Relaxed structures from a DFT study of interstitial Al at the 30° Shockley partial in Si (Fd-3m)

They can include metastable forms and reference structures, such as a clean host or a free molecule. Learned potentials proposed many of the starting structures, and made any amorphous part.

The defect in the dipole's cell (AlSi576, net moment 1 μB), relaxed in r2SCAN:
577
Lattice="20.5541 -18.8822 0.9265 19.5229 18.8822 -0.7957 0 0 15.3992" pbc="T T T"
Si 11.993 9.028 -0.313
Si 27.567 9.823 -0.27
Si 16.499 5.888 -0.15
Si 25.38 6.674 -0.179
Si 25.36 9.022 -0.187
Si 14.233 9.81 -0.2
Si 14.26 12.177 -0.178
Si 16.55 3.532 -0.084
Si 23.225 3.532 -0.073
Si 23.17 5.885 -0.127
Si 18.724 6.668 -0.124
Si 18.706 9.025 -0.139
Si 20.929 9.808 -0.136
Si 20.94 12.165 -0.107
Si 16.503 12.952 -0.114
Si 23.159 12.952 -0.133
Si 23.196 15.308 -0.067
Si 21.018 2.742 -0.047
Si 16.563 15.311 -0.041
Si 18.806 16.107 -0.016
Si 12.38 -0.411 0.143
Si 18.92 -0.397 0.08
Si 14.552 0.389 0.07
Si 21.127 0.388 0.057
Si 12.423 -2.779 0.268
Si 25.754 -2.749 0.263
Si 28.09 -6.663 0.411
Si 10.289 -6.035 0.435
Si 10.285 -3.727 0.437
Si 30.329 -5.849 0.52
Si 30.334 -3.463 0.468
Si 8.048 -6.727 0.552
Si 5.879 -2.769 0.67
Si 32.595 -2.707 0.824
Si 5.956 -0.389 0.846
Si 3.794 0.412 0.938
Si 39.57 -0.409 1.072
Si 37.384 0.397 1.129
Si 4.067 2.767 1.163
Si 6.335 3.531 1.245
Si 32.824 -0.363 1.267
Si 6.379 5.896 1.322
Si 33.112 3.603 1.43
Si 33.131 5.944 1.478
Si 8.628 6.648 1.523
Si 30.9 2.875 1.641
Si 28.685 6.741 1.624
Si 28.681 9.074 1.638
Si 10.879 9.835 1.588
Si 9.187 -0.623 1.719
Si 10.952 2.694 1.683
Si 13.137 5.878 1.684
Si 26.495 5.904 1.739
Si 15.358 9.028 1.737
Si 24.251 9.804 1.747
Si 13.175 3.516 1.765
Si 26.531 3.551 1.797
Si 19.84 5.883 1.81
Si 15.368 6.666 1.76
Si 22.056 6.667 1.798
Si 22.036 9.02 1.786
Si 17.59 9.808 1.784
Si 17.611 12.167 1.812
Si 24.253 12.152 1.774
Si 19.84 12.953 1.829
Si 28.836 -0.386 1.946
Si 17.678 2.745 1.863
Si 24.336 2.749 1.858
Si 19.894 3.528 1.867
Si 19.893 15.309 1.9
Si 22.117 16.108 1.883
Si 15.598 -0.4 2.042
Si 22.255 -0.401 1.987
Si 11.248 0.368 2.04
Si 17.802 0.392 2.002
Si 24.451 0.395 1.96
Si 17.974 -16.115 2.098
Si 20.197 -15.317 2.08
Si 20.177 -3.536 2.117
Si 15.727 -2.753 2.131
Si 22.393 -2.753 2.124
Si 20.243 -12.96 2.152
Si 15.82 -12.158 2.204
Si 22.472 -12.177 2.17
Si 15.821 -9.808 2.23
Si 22.488 -9.817 2.2
Si 18.038 -9.026 2.194
Si 24.721 -9.039 2.249
Si 18.015 -6.673 2.182
Si 24.71 -6.678 2.228
Si 13.572 -5.904 2.244
Si 20.233 -5.89 2.174
Si 13.529 -3.551 2.194
Si 26.902 -3.529 2.227
Si 11.386 -9.062 2.349
Si 26.942 -5.891 2.308
Si 9.171 -2.883 2.329
Si 29.127 -2.71 2.313
Si 30.894 0.617 2.273
Si 29.203 -9.852 2.408
Si 11.376 -6.724 2.372
Si 31.455 -6.667 2.474
Si 6.941 -5.952 2.496
Si 6.961 -3.614 2.545
Si 33.701 -5.901 2.661
Si 33.748 -3.533 2.73
Si 7.256 0.366 2.699
Si 36.018 -2.774 2.816
Si 2.734 -0.406 2.858
Si 0.55 0.401 2.909
Si 36.302 -0.421 3.037
Si 34.136 0.379 3.12
Si 7.479 2.706 3.154
Si 34.201 2.76 3.304
Si 32.026 6.718 3.422
Si 9.749 3.432 3.54
Si 29.789 3.72 3.537
Si 9.754 5.824 3.481
Si 29.785 6.03 3.543
Si 11.995 9.026 3.539
Si 11.99 6.646 3.583
Si 14.233 9.811 3.65
Si 27.572 9.831 3.584
Si 14.319 2.736 3.732
Si 27.65 2.772 3.713
Si 16.495 5.884 3.702
Si 23.173 5.889 3.723
Si 18.72 6.667 3.729
Si 25.382 6.684 3.669
Si 18.706 9.024 3.712
Si 25.362 9.033 3.663
Si 20.93 9.809 3.716
Si 14.257 12.179 3.67
Si 20.945 12.167 3.744
Si 16.499 12.951 3.739
Si 23.167 12.954 3.716
Si 27.696 0.403 3.84
Si 21.017 2.744 3.803
Si 16.545 3.526 3.77
Si 23.222 3.536 3.778
Si 16.556 15.31 3.813
Si 23.216 15.312 3.781
Si 18.795 16.106 3.838
Si 18.944 -0.396 3.923
Si 25.522 -0.398 3.917
Si 21.141 0.391 3.903
Si 21.284 -16.113 3.997
Si 16.884 -15.313 4.041
Si 23.524 -15.319 4.023
Si 19.055 -2.749 4.031
Si 12.23 -0.427 4.05
Si 14.444 0.387 3.952
Si 16.918 -12.957 4.11
Si 23.579 -12.96 4.098
Si 19.138 -12.171 4.086
Si 19.146 -9.814 4.116
Si 21.37 -9.032 4.121
Si 21.351 -6.676 4.107
Si 16.903 -5.892 4.108
Si 23.577 -5.897 4.136
Si 16.849 -3.539 4.056
Si 23.524 -3.541 4.071
Si 12.418 -2.773 4.125
Si 25.744 -2.745 4.112
Si 25.821 -12.186 4.164
Si 12.508 -9.833 4.244
Si 25.846 -9.819 4.187
Si 14.713 -9.028 4.165
Si 14.693 -6.679 4.157
Si 28.086 -9.039 4.304
Si 28.094 -6.66 4.258
Si 10.245 -5.911 4.293
Si 10.227 -3.551 4.301
Si 30.346 -3.454 4.296
Si 8.042 -6.71 4.407
Si 30.333 -5.843 4.357
Si 5.92 -2.792 4.516
Si 6.134 -0.429 4.641
Si 32.631 -2.734 4.652
Si 30.931 0.621 4.731
Si 3.926 0.392 4.751
Si 39.519 -0.409 4.948
Si 32.99 -0.402 5.008
Si 37.337 0.397 5.004
Si 4.086 2.757 5.005
Si 6.349 3.521 5.08
Si 33.135 3.615 5.248
Si 6.387 5.889 5.164
Si 33.141 5.953 5.322
Si 30.932 2.877 5.368
Si 8.633 6.646 5.368
Si 10.877 9.841 5.435
Si 10.924 2.68 5.548
Si 13.128 5.868 5.538
Si 28.682 6.747 5.492
Si 28.681 9.077 5.498
Si 13.16 3.5 5.62
Si 26.53 3.557 5.63
Si 26.492 5.909 5.587
Si 15.361 6.662 5.611
Si 22.059 6.667 5.649
Si 15.355 9.025 5.587
Si 22.036 9.019 5.637
Si 17.589 9.806 5.634
Si 24.25 9.804 5.599
Si 24.249 12.151 5.63
Si 28.982 -0.354 5.697
Si 17.684 2.746 5.713
Si 24.335 2.751 5.707
Si 19.898 3.53 5.719
Si 19.843 5.884 5.66
Si 17.611 12.166 5.662
Si 19.84 12.954 5.677
Si 19.895 15.312 5.746
Si 22.123 16.11 5.726
Si 17.829 0.393 5.833
Si 24.42 0.397 5.823
Si 17.962 -16.115 5.949
Si 20.188 -15.315 5.934
Si 15.633 -0.4 5.853
Si 22.232 -0.401 5.852
Si 20.239 -12.958 6.004
Si 15.827 -12.152 6.049
Si 22.468 -12.171 6.022
Si 18.04 -9.024 6.046
Si 18.015 -6.672 6.036
Si 20.232 -5.89 6.026
Si 13.536 -3.555 6.044
Si 20.175 -3.536 5.969
Si 15.733 -2.754 5.974
Si 22.389 -2.753 5.975
Si 11.093 0.348 5.99
Si 15.824 -9.804 6.08
Si 22.489 -9.812 6.05
Si 24.723 -9.032 6.099
Si 24.717 -6.668 6.076
Si 13.577 -5.907 6.087
Si 26.919 -3.509 6.07
Si 29.154 -2.685 6.141
Si 11.387 -9.064 6.172
Si 11.38 -6.728 6.172
Si 26.951 -5.877 6.153
Si 29.203 -9.853 6.255
Si 31.448 -6.659 6.322
Si 9.146 -2.873 6.308
Si 6.936 -5.957 6.36
Si 6.945 -3.62 6.429
Si 33.697 -5.908 6.515
Si 33.743 -3.544 6.586
Si 36.004 -2.772 6.67
Si 2.774 -0.403 6.664
Si 0.577 0.399 6.731
Si 7.096 0.395 6.652
Si 36.209 -0.41 6.907
Si 9.146 -0.621 6.964
Si 34.025 0.415 6.975
Si 7.451 2.725 7.024
Si 34.172 2.779 7.151
Si 29.826 3.606 7.337
Si 9.747 5.831 7.335
Si 32.026 6.723 7.265
Si 9.735 3.442 7.396
Si 29.813 5.948 7.37
Si 11.985 6.65 7.433
Si 11.992 9.03 7.387
Si 27.57 9.819 7.442
Si 27.652 2.779 7.543
Si 25.381 6.68 7.52
Si 25.361 9.026 7.513
Si 14.232 9.811 7.5
Si 14.257 12.179 7.523
Si 27.786 0.428 7.6
Si 14.331 2.736 7.578
Si 16.55 3.533 7.618
Si 23.228 3.533 7.631
Si 16.499 5.889 7.551
Si 23.173 5.886 7.576
Si 18.724 6.669 7.578
Si 18.706 9.025 7.562
Si 20.929 9.809 7.566
Si 20.939 12.165 7.595
Si 16.499 12.955 7.588
Si 23.158 12.952 7.569
Si 23.195 15.308 7.635
Si 25.595 -0.393 7.718
Si 21.021 2.743 7.656
Si 16.557 15.315 7.662
Si 18.799 16.108 7.686
Si 21.288 -16.114 7.841
Si 12.381 -0.412 7.844
Si 18.922 -0.396 7.789
Si 14.552 0.389 7.772
Si 21.129 0.39 7.771
Si 16.87 -15.314 7.893
Si 23.53 -15.322 7.864
Si 23.581 -12.963 7.942
Si 19.134 -12.171 7.937
Si 16.844 -3.536 7.908
Si 23.532 -3.534 7.917
Si 19.052 -2.749 7.884
Si 16.913 -12.957 7.96
Si 25.825 -12.192 8.009
Si 19.147 -9.814 7.966
Si 25.847 -9.822 8.034
Si 14.709 -9.03 8.015
Si 21.372 -9.03 7.972
Si 14.685 -6.681 8.01
Si 21.356 -6.673 7.956
Si 16.896 -5.89 7.96
Si 23.582 -5.892 7.985
Si 12.424 -2.779 7.969
Si 25.755 -2.74 7.953
Si 12.494 -9.814 8.093
Si 28.09 -6.659 8.106
Si 10.289 -6.036 8.137
Si 10.286 -3.727 8.138
Si 30.331 -3.445 8.145
Si 28.085 -9.04 8.152
Si 30.326 -5.837 8.21
Si 8.05 -6.73 8.26
Si 5.879 -2.77 8.372
Si 32.612 -2.746 8.507
Si 5.957 -0.39 8.549
Si 3.794 0.412 8.641
Si 39.535 -0.405 8.781
Si 37.334 0.396 8.839
Si 32.916 -0.413 8.87
Si 4.066 2.766 8.864
Si 6.335 3.532 8.945
Si 6.378 5.896 9.022
Si 33.119 3.611 9.111
Si 33.134 5.95 9.169
Si 8.627 6.649 9.222
Si 30.897 2.915 9.273
Si 28.709 6.699 9.327
Si 28.693 9.044 9.342
Si 10.875 9.842 9.285
Si 9.189 -0.624 9.419
Si 30.911 0.605 9.439
Si 10.951 2.694 9.383
Si 13.136 5.88 9.384
Si 26.503 5.907 9.433
Si 15.357 9.031 9.438
Si 24.252 9.803 9.448
Si 13.175 3.517 9.465
Si 26.551 3.559 9.478
Si 19.842 5.883 9.511
Si 15.367 6.669 9.46
Si 22.058 6.667 9.499
Si 22.037 9.02 9.486
Si 17.589 9.81 9.484
Si 17.607 12.169 9.513
Si 24.254 12.151 9.474
Si 19.837 12.954 9.529
Si 28.82 -0.385 9.564
Si 17.68 2.744 9.565
Si 24.357 2.748 9.555
Si 19.897 3.528 9.569
Si 19.888 15.311 9.601
Si 22.114 16.108 9.583
Si 15.599 -0.401 9.745
Si 22.29 -0.397 9.692
Si 11.248 0.368 9.74
Si 17.803 0.392 9.707
Si 24.503 0.395 9.657
Si 17.958 -16.116 9.795
Si 20.187 -15.319 9.78
Si 20.183 -3.533 9.817
Si 15.727 -2.754 9.832
Si 22.402 -2.75 9.824
Si 20.238 -12.962 9.852
Si 15.823 -12.156 9.9
Si 22.469 -12.177 9.87
Si 15.823 -9.807 9.929
Si 22.488 -9.817 9.899
Si 18.039 -9.025 9.894
Si 24.721 -9.037 9.948
Si 18.018 -6.671 9.882
Si 24.712 -6.674 9.926
Si 13.572 -5.907 9.945
Si 20.236 -5.888 9.873
Si 13.529 -3.553 9.895
Si 26.906 -3.521 9.918
Si 11.388 -9.067 10.049
Si 26.945 -5.887 10.004
Si 9.171 -2.883 10.029
Si 29.133 -2.7 10.003
Si 29.201 -9.851 10.106
Si 11.376 -6.728 10.072
Si 31.446 -6.656 10.173
Si 6.942 -5.953 10.199
Si 6.962 -3.615 10.246
Si 33.696 -5.905 10.367
Si 33.738 -3.538 10.44
Si 7.259 0.367 10.398
Si 36.004 -2.77 10.521
Si 2.725 -0.405 10.557
Si 0.537 0.401 10.608
Si 36.224 -0.409 10.761
Si 34.032 0.401 10.829
Si 7.479 2.708 10.853
Si 34.173 2.772 11.006
Si 32.031 6.706 11.122
Si 9.749 3.434 11.239
Si 9.754 5.826 11.181
Si 11.992 9.031 11.237
Si 29.827 3.628 11.258
Si 29.81 5.967 11.258
Si 11.989 6.65 11.281
Si 27.579 9.816 11.281
Si 14.319 2.736 11.431
Si 27.651 2.786 11.405
Si 16.494 5.885 11.401
Si 23.18 5.886 11.421
Si 18.72 6.667 11.427
Si 25.39 6.679 11.367
Si 18.706 9.024 11.411
Si 25.367 9.028 11.362
Si 14.23 9.815 11.352
Si 20.93 9.809 11.414
Si 14.253 12.184 11.377
Si 20.945 12.166 11.442
Si 16.495 12.954 11.439
Si 23.167 12.953 11.415
Si 27.782 0.434 11.532
Si 21.027 2.744 11.501
Si 16.544 3.527 11.469
Si 23.234 3.532 11.473
Si 16.549 15.314 11.516
Si 23.217 15.311 11.479
Si 18.789 16.108 11.538
Si 18.956 -0.396 11.622
Si 25.589 -0.4 11.622
Si 21.16 0.391 11.601
Si 21.278 -16.113 11.695
Si 16.871 -15.318 11.742
Si 23.52 -15.319 11.722
Si 19.058 -2.75 11.731
Si 12.229 -0.429 11.749
Si 14.441 0.386 11.652
Si 16.91 -12.96 11.811
Si 23.577 -12.96 11.797
Si 19.132 -12.173 11.786
Si 19.145 -9.815 11.816
Si 21.37 -9.031 11.821
Si 21.355 -6.673 11.807
Si 16.903 -5.894 11.808
Si 23.582 -5.893 11.836
Si 16.85 -3.541 11.755
Si 23.533 -3.535 11.77
Si 12.417 -2.774 11.825
Si 25.76 -2.748 11.815
Al 30.739 0.557 11.826
Si 25.819 -12.186 11.864
Si 12.508 -9.842 11.944
Si 25.844 -9.819 11.887
Si 14.713 -9.034 11.865
Si 14.693 -6.683 11.857
Si 28.084 -9.039 12.004
Si 28.09 -6.66 11.958
Si 10.246 -5.914 11.993
Si 10.227 -3.553 12.001
Si 30.327 -3.449 12.001
Si 8.045 -6.721 12.106
Si 30.326 -5.842 12.063
Si 5.92 -2.79 12.213
Si 6.135 -0.428 12.337
Si 32.603 -2.746 12.366
Si 3.928 0.394 12.444
Si 39.502 -0.406 12.645
Si 37.313 0.4 12.708
Si 4.085 2.758 12.703
Si 32.917 -0.423 12.783
Si 6.348 3.522 12.778
Si 6.387 5.89 12.863
Si 33.128 3.595 12.974
Si 33.129 5.938 13.03
Si 8.633 6.647 13.067
Si 10.877 9.842 13.136
Si 10.924 2.681 13.247
Si 30.94 2.798 13.197
Si 13.127 5.869 13.236
Si 28.695 6.72 13.193
Si 28.687 9.057 13.194
Si 13.159 3.502 13.318
Si 26.537 3.553 13.337
Si 26.497 5.903 13.288
Si 15.361 6.662 13.31
Si 22.06 6.666 13.345
Si 15.355 9.025 13.286
Si 22.036 9.018 13.334
Si 17.588 9.806 13.332
Si 24.251 9.8 13.297
Si 24.25 12.148 13.328
Si 17.685 2.745 13.41
Si 24.343 2.748 13.406
Si 19.9 3.529 13.414
Si 19.844 5.883 13.357
Si 17.611 12.166 13.359
Si 19.841 12.953 13.375
Si 19.896 15.311 13.442
Si 22.124 16.11 13.422
Si 15.633 -0.401 13.549
Si 22.259 -0.401 13.547
Si 28.985 -0.383 13.513
Si 17.829 0.393 13.526
Si 24.46 0.395 13.525
Si 20.183 -15.316 13.633
Si 17.954 -16.114 13.65
Si 20.235 -12.959 13.704
Si 22.466 -12.172 13.721
Si 22.488 -9.813 13.75
Si 18.036 -9.028 13.746
Si 18.014 -6.675 13.735
Si 20.232 -5.891 13.725
Si 13.535 -3.557 13.743
Si 20.178 -3.536 13.668
Si 15.732 -2.755 13.672
Si 22.395 -2.754 13.675
Si 11.092 0.349 13.689
Si 15.819 -12.164 13.754
Si 15.82 -9.813 13.782
Si 24.722 -9.034 13.8
Si 24.716 -6.671 13.778
Si 13.576 -5.909 13.786
Si 26.919 -3.518 13.778
Si 11.388 -9.07 13.872
Si 11.38 -6.732 13.872
Si 26.951 -5.884 13.857
Si 29.158 -2.72 13.877
Si 29.203 -9.852 13.955
Si 31.447 -6.659 14.027
Si 9.145 -2.873 14.007
Si 6.936 -5.957 14.053
Si 6.945 -3.62 14.125
Si 33.693 -5.898 14.224
Si 31.137 0.559 14.228
Si 33.73 -3.528 14.304
Si 7.096 0.396 14.35
Si 36 -2.768 14.376
Si 2.78 -0.402 14.354
Si 0.586 0.4 14.418
Si 36.216 -0.41 14.628
Si 9.145 -0.62 14.662
Si 7.451 2.726 14.723
Si 34.024 0.417 14.756
Si 34.181 2.783 14.878
Si 9.747 5.831 15.035
Si 32.022 6.719 14.975
Si 9.735 3.443 15.095
Si 29.801 3.61 15.114
Si 29.806 5.954 15.099
Si 11.986 6.649 15.133
Si 14.331 2.736 15.276
Si 27.632 2.774 15.264
Si 27.772 0.424 15.379
Si 21.29 -16.114 15.537
Si 25.584 -0.4 15.455
Si 16.878 -15.312 15.601
Si 23.531 -15.322 15.561
Si 23.582 -12.963 15.64
Si 19.135 -12.171 15.638
Si 16.843 -3.537 15.607
Si 23.53 -3.538 15.619
Si 19.051 -2.75 15.581
Si 16.914 -12.956 15.665
Si 25.825 -12.193 15.708
Si 19.147 -9.814 15.666
Si 25.847 -9.824 15.734
Si 14.707 -9.032 15.716
Si 21.371 -9.031 15.672
Si 14.683 -6.682 15.709
Si 21.355 -6.675 15.656
Si 16.894 -5.891 15.659
Si 23.581 -5.895 15.686
Si 12.493 -9.817 15.795
Si 28.085 -9.042 15.854
